Relaxed crystal structures

Ba5La2Cr2O11 (I4/mmm), relaxed in r2SCAN+U:
{"group": "I4/mmm", "cell": {"a": 3.92, "c": 42.732}, "sites": [["Ba", "2b", 0, 0, 0.5], ["O", "2a", 0, 0, 0], ["Cr", "4e", 0, 0, 0.0468], ["O", "8g", 0, 0.5, 0.0505], ["La", "4e", 0, 0, 0.4133], ["O", "4e", 0, 0, 0.0951], ["Ba", "4e", 0, 0, 0.1523], ["O", "4e", 0, 0, 0.3529], ["Ba", "4e", 0, 0, 0.2823], ["O", "4e", 0, 0, 0.2204]]}
